Relaxed crystal structures

Ba2Nd2Fe4O11 (Cmmm), relaxed in r2SCAN+U:
{"group": "Cmmm", "cell": {"a": 7.99, "b": 15.592, "c": 3.905}, "sites": [["Ba", "4e", 0.25, 0.25, 0], ["Nd", "4g", 0.27, 0, 0], ["Fe", "4j", 0, 0.1251, 0.5], ["Fe", "4j", 0, 0.3761, 0.5], ["O", "2c", 0.5, 0, 0.5], ["O", "4i", 0, 0.0922, 0], ["O", "4i", 0, 0.3817, 0], ["O", "4j", 0, 0.2474, 0.5], ["O", "8q", 0.2411, 0.1055, 0.5]]}

CsFe4Al7O17 (P63/mmc), relaxed in r2SCAN+U:
{"group": "P6_3/mmc", "cell": {"a": 5.708, "c": 23.799}, "sites": [["Cs", "2d", "2/3", "1/3", 0.25], ["Al", "12k", 0.8337, 0.6674, 0.1026], ["Al", "2a", 0, 0, 0], ["Fe", "4f", "1/3", "2/3", 0.0253], ["Fe", "4f", "1/3", "2/3", 0.1731], ["O", "12k", 0.1499, 0.2998, 0.0492], ["O", "12k", 0.5059, 0.0118, 0.1387], ["O", "4f", "2/3", "1/3", 0.0551], ["O", "4e", 0, 0, 0.1367], ["O", "2c", "1/3", "2/3", 0.25]]}

CsFeTi2O6 (Immm), relaxed in r2SCAN+U:
{"group": "Immm", "cell": {"a": 3.819, "b": 17.282, "c": 8.961}, "sites": [["Cs", "4i", 0, 0, 0.2778], ["Fe", "4h", 0, 0.3122, 0.5], ["Ti", "8l", 0, 0.3095, 0.1664], ["O", "4g", 0, 0.3756, 0], ["O", "8l", 0, 0.3758, 0.3229], ["O", "4g", 0, 0.2216, 0], ["O", "8l", 0, 0.2194, 0.3301]]}

KFe4Si3O12 (P-1), relaxed in r2SCAN+U:
{"group": "P-1", "cell": {"a": 5.337, "b": 9.382, "c": 10.274, "alpha": 88.36, "beta": 101.37, "gamma": 90.14}, "sites": [["K", "2i", 0.7289, 0.7596, 0.0069], ["Fe", "2i", 0.7544, 0.2478, 0.5033], ["Fe", "2i", 0.7417, 0.9066, 0.5015], ["Fe", "2i", 0.7463, 0.6003, 0.4978], ["Fe", "2i", 0.3223, 0.9221, 0.2135], ["Si", "2i", 0.3079, 0.5782, 0.2212], ["Si", "2i", 0.8108, 0.4215, 0.2292], ["Si", "2i", 0.8324, 0.0928, 0.2208], ["O", "2i", 0.6025, 0.9927, 0.1523], ["O", "2i", 0.5518, 0.5118, 0.1666], ["O", "2i", 0.0517, 0.4823, 0.1682], ["O", "2i", 0.0747, 0.0598, 0.1554], ["O", "2i", 0.2536, 0.7352, 0.1568], ["O", "2i", 0.7523, 0.2603, 0.1823], ["O", "2i", 0.3842, 0.9327, 0.3975], ["O", "2i", 0.3768, 0.5704, 0.3838], ["O", "2i", 0.8791, 0.4343, 0.3898], ["O", "2i", 0.8907, 0.0728, 0.3838], ["O", "2i", 0.8831, 0.7538, 0.4067], ["O", "2i", 0.3914, 0.2567, 0.4079]]}

KFe5Si2O12 (C2), relaxed in r2SCAN+U:
{"group": "C2", "cell": {"a": 5.398, "b": 9.35, "c": 10.34, "beta": 99.74}, "sites": [["K", "2a", 0, 0, 0], ["Fe", "2b", 0, 0.5065, 0.5], ["Fe", "2b", 0, 0.1556, 0.5], ["Fe", "2b", 0, 0.843, 0.5], ["Fe", "4c", 0.5685, 0.1686, 0.2174], ["Si", "4c", 0.5677, 0.8333, 0.22], ["O", "4c", 0.4534, 0.9871, 0.1712], ["O", "4c", 0.8718, 0.2083, 0.166], ["O", "4c", 0.3302, 0.3083, 0.1688], ["O", "4c", 0.637, 0.1728, 0.4042], ["O", "4c", 0.6211, 0.8295, 0.3864], ["O", "4c", 0.1498, -0.0044, 0.4137]]}

NaMn2FeO6 (P63/mcm), relaxed in r2SCAN+U:
{"group": "P6_3/mcm", "cell": {"a": 4.99, "c": 11.647}, "sites": [["Na", "2a", 0, 0, 0.25], ["Fe", "2b", 0, 0, 0], ["Mn", "4d", "1/3", "2/3", 0], ["O", "12k", 0.3475, 0, 0.086]]}

NaMnFeO4 (P-1), relaxed in r2SCAN+U:
{"group": "P-1", "cell": {"a": 5.037, "b": 5.893, "c": 11.664, "alpha": 74.17, "beta": 97.7, "gamma": 90.14}, "sites": [["Na", "1a", 0, 0, 0], ["Na", "1b", 0, 0, 0.5], ["Na", "2i", 0.4952, 0.2718, 0.4928], ["Fe", "2i", -0.0815, 0.1449, 0.2443], ["Fe", "2i", 0.4133, 0.395, 0.2333], ["Mn", "2i", -0.0755, 0.6332, 0.2607], ["Mn", "2i", 0.4234, 0.8852, 0.2527], ["O", "2i", 0.609, 1.0742, 0.3476], ["O", "2i", 0.1168, 0.3429, 0.3458], ["O", "2i", 0.6189, 0.5951, 0.3456], ["O", "2i", 0.1324, 0.8304, 0.3483], ["O", "2i", 0.2378, 1.1632, 0.1585], ["O", "2i", 0.7457, 0.456, 0.165], ["O", "2i", 0.2136, 0.7003, 0.1662], ["O", "2i", 0.7256, 0.9176, 0.1681]]}

LiMn2FeO6 (C2/m), relaxed in r2SCAN+U:
{"group": "C2/m", "cell": {"a": 5.036, "b": 8.624, "c": 5.164, "beta": 107.47}, "sites": [["Li", "2c", 0, 0, 0.5], ["Fe", "2b", 0, 0.5, 0], ["Mn", "4g", 0, 0.1683, 0], ["O", "4i", 0.2047, 0, 0.2055], ["O", "8j", 0.2408, 0.3296, 0.2007]]}

NaMn2FeO6 (Pnma), relaxed in r2SCAN+U:
{"group": "Pnma", "cell": {"a": 8.918, "b": 8.646, "c": 10.494}, "sites": [["Na", "8d", 0.7613, 0.5681, 0.6619], ["Fe", "4c", 0.409, 0.25, 0.1069], ["Mn", "8d", 0.4181, 0.5845, 0.0988], ["Fe", "4c", 0.4333, 0.25, 0.6277], ["Mn", "8d", 0.4433, 0.5841, 0.6085], ["O", "4c", 0.191, 0.25, 0.15], ["O", "8d", 0.2045, 0.5728, 0.1453], ["O", "4c", 0.1185, 0.25, 0.4833], ["O", "8d", 0.1102, 0.5775, 0.4782], ["O", "4c", 0.5363, 0.25, 0.7921], ["O", "8d", 0.5265, 0.5761, 0.7827], ["O", "4c", 0.4234, 0.25, 0.4254], ["O", "8d", 0.4211, 0.5773, 0.4315]]}

NaMn2FeO6 (Pnma), relaxed in PBE0:
{"group": "Pnma", "cell": {"a": 8.908, "b": 8.592, "c": 10.467}, "sites": [["Na", "8d", 0.761, 0.5666, 0.6617], ["Fe", "4c", 0.4092, 0.25, 0.108], ["Mn", "8d", 0.4191, 0.5846, 0.0986], ["Fe", "4c", 0.432, 0.25, 0.6281], ["Mn", "8d", 0.4431, 0.5841, 0.6077], ["O", "4c", 0.1908, 0.25, 0.148], ["O", "8d", 0.2047, 0.5725, 0.1436], ["O", "4c", 0.1175, 0.25, 0.4844], ["O", "8d", 0.1089, 0.5773, 0.4787], ["O", "4c", 0.5354, 0.25, 0.7926], ["O", "8d", 0.5261, 0.5755, 0.7828], ["O", "4c", 0.4252, 0.25, 0.4251], ["O", "8d", 0.4225, 0.577, 0.4319]]}

NaMn2FeO6 (C2/m), relaxed in PBE0:
{"group": "C2/m", "cell": {"a": 5.003, "b": 8.597, "c": 5.943, "beta": 106.06}, "sites": [["Na", "2c", 0, 0, 0.5], ["Fe", "2b", 0, 0.5, 0], ["Mn", "4g", 0, 0.1674, 0], ["O", "4i", 0.2026, 0, 0.1738], ["O", "8j", 0.234, 0.3273, 0.1721]]}
